Relaxed structures from a DFT study of N at the coincidence interface of Ru(0001) with N-terminated WC-type TaN(0001)

They can include metastable forms and reference structures, such as a clean host or a free molecule. Learned potentials proposed many of the starting structures, and made any amorphous part.

A slab (N53Ru96Ta39), relaxed in r2SCAN with the first 42 atoms held:
188
Lattice="10.8172 0 0 -5.4086 9.368 0 0 0 33.39" pbc="T T F"
Ta 4.583 0.255 13.347
Ta -0.413 1.661 13.347
Ta 8.302 3.828 13.335
Ta 3.303 5.285 13.347
Ta 6.23 6.021 13.335
Ta -1.652 6.719 13.335
Ta 7.492 0.954 13.354
Ta 2.491 2.4 13.387
Ta 5.381 3.136 13.359
Ta 0.409 4.535 13.359
Ta 1.243 7.454 13.354
Ta 4.147 8.16 13.354
Ta -3.725 8.898 13.359
N -2.918 5.523 14.436
N 7.064 2.662 14.49
N -0.89 3.343 14.483
N 4.998 4.857 14.483
N -0.022 6.229 14.49
N 5.84 7.677 14.49
N -2.044 8.369 14.483
N 9.161 0.468 14.593
N 1.214 1.15 14.598
N 4.213 1.919 14.598
N 2.047 4.132 14.598
N 2.891 6.958 14.593
N 0.83 9.143 14.593
Ru 2.39 0.808 16.337
Ru 5.179 0.779 16.27
Ru 7.926 0.835 16.33
Ru -0.256 0.883 16.27
Ru 3.921 3.108 16.337
Ru 1.163 3.284 16.337
Ru 2.551 5.538 16.27
Ru 3.827 7.844 16.33
Ru 1.129 7.889 16.33
Ru 6.608 3.131 16.376
Ru -1.511 3.24 16.385
Ru 5.219 5.446 16.385
Ru -2.918 5.523 16.42
Ru -0.2 5.601 16.376
Ru -4.344 7.837 16.376
Ru -1.644 7.882 16.385
N 0.087 6.348 4.628
N 0.456 6.698 5.611
N 9.19 0.546 6.52
N 1.266 1.189 6.525
N 4.165 1.949 6.504
N 7.094 2.668 6.494
N -0.797 3.396 6.5
N 2.079 4.101 6.508
N 5.022 4.818 6.499
N -2.892 5.552 6.493
N 2.965 6.97 6.486
N 5.797 7.719 6.526
N -2.073 8.399 6.5
N 0.827 9.194 6.48
Ta 8.352 3.879 7.43
Ta 4.59 0.219 7.455
Ta 7.495 0.938 7.52
Ta -0.375 1.712 7.521
Ta 2.488 2.407 7.522
Ta 5.418 3.133 7.492
Ta 3.31 5.305 7.457
Ta 6.255 6.046 7.509
Ta 1.263 7.473 7.543
Ta 4.109 8.196 7.524
Ta -3.728 8.858 7.525
Ta 0.45 4.506 7.596
Ta -1.724 6.754 7.588
N -0.003 6.241 9.049
N 9.139 0.469 9.107
N 1.251 1.199 9.108
N 4.151 1.929 9.087
N 7.054 2.634 9.073
N -0.804 3.35 9.104
N 2.056 4.062 9.117
N 4.985 4.806 9.075
N -2.921 5.549 9.094
N 2.891 6.982 9.089
N 5.823 7.679 9.101
N -2.102 8.387 9.11
N 0.841 9.114 9.086
Ta 8.316 3.841 10.442
Ta 4.574 0.24 10.458
Ta 7.483 0.961 10.468
Ta -0.42 1.673 10.473
Ta 2.494 2.399 10.487
Ta 5.399 3.124 10.461
Ta 0.411 4.563 10.479
Ta 3.316 5.284 10.459
Ta 6.231 6.003 10.46
Ta -1.662 6.722 10.467
Ta 1.239 7.443 10.464
Ta 4.155 8.163 10.472
Ta -3.748 8.887 10.476
N -2.917 5.517 11.847
N 9.149 0.469 11.893
N 1.254 1.199 11.9
N 4.156 1.93 11.893
N 7.067 2.642 11.865
N -0.839 3.345 11.866
N 2.07 4.075 11.897
N 4.968 4.807 11.864
N 0 6.246 11.879
N 2.896 6.963 11.889
N 5.818 7.684 11.874
N -2.069 8.418 11.867
N 0.83 9.134 11.888
Ru 1.137 1.634 18.403
Ru 3.831 1.611 18.403
Ru 6.528 1.604 18.411
Ru 9.248 1.62 18.406
Ru -0.201 3.958 18.439
Ru 2.504 3.955 18.403
Ru 5.185 3.952 18.439
Ru 1.162 6.294 18.411
Ru 3.846 6.306 18.406
Ru -0.213 8.642 18.406
Ru 2.49 8.645 18.39
Ru -2.921 8.659 18.439
Ru 5.191 8.67 18.411
Ru 7.893 3.96 18.452
Ru -1.561 6.298 18.452
Ru 6.549 6.31 18.452
Ru -0.215 0.847 20.541
Ru 5.188 0.831 20.542
Ru 7.897 0.839 20.529
Ru 2.5 5.518 20.542
Ru 1.139 7.86 20.529
Ru 3.846 7.865 20.53
Ru 2.483 0.841 20.565
Ru -1.566 3.185 20.558
Ru 1.146 3.185 20.566
Ru 3.844 3.17 20.565
Ru 6.551 3.174 20.559
Ru -2.918 5.522 20.572
Ru -0.21 5.527 20.559
Ru 5.2 5.519 20.559
Ru -4.276 7.864 20.559
Ru -1.57 7.86 20.558
Ru 1.137 1.618 22.712
Ru 3.843 1.618 22.712
Ru 6.547 1.615 22.706
Ru 9.25 1.615 22.702
Ru -0.213 3.96 22.706
Ru 2.49 3.962 22.712
Ru 5.193 3.96 22.706
Ru 7.898 3.959 22.71
Ru -1.564 6.303 22.711
Ru 1.14 6.306 22.706
Ru 3.839 6.306 22.702
Ru 6.545 6.305 22.71
Ru -2.918 8.646 22.706
Ru -0.21 8.646 22.703
Ru 2.49 8.645 22.692
Ru 5.191 8.646 22.706
Ru -0.217 0.837 24.835
Ru 2.488 0.838 24.841
Ru 5.194 0.837 24.835
Ru 7.898 0.836 24.835
Ru -1.566 3.178 24.837
Ru 1.137 3.179 24.84
Ru 3.841 3.179 24.84
Ru 6.544 3.178 24.839
Ru -2.92 5.522 24.841
Ru -0.214 5.521 24.839
Ru 2.489 5.522 24.835
Ru 5.191 5.521 24.837
Ru -4.273 7.865 24.839
Ru -1.567 7.865 24.838
Ru 1.138 7.865 24.835
Ru 3.839 7.864 24.835
Ru 1.139 1.619 26.887
Ru 3.841 1.619 26.887
Ru 6.548 1.616 26.884
Ru 9.251 1.617 26.884
Ru -0.213 3.961 26.883
Ru 2.489 3.959 26.887
Ru 5.193 3.958 26.883
Ru 7.899 3.958 26.881
Ru -1.565 6.304 26.881
Ru 1.138 6.305 26.884
Ru 3.842 6.303 26.884
Ru 6.544 6.303 26.881
Ru -2.921 8.646 26.884
Ru -0.214 8.645 26.884
Ru 2.49 8.644 26.881
Ru 5.191 8.644 26.884
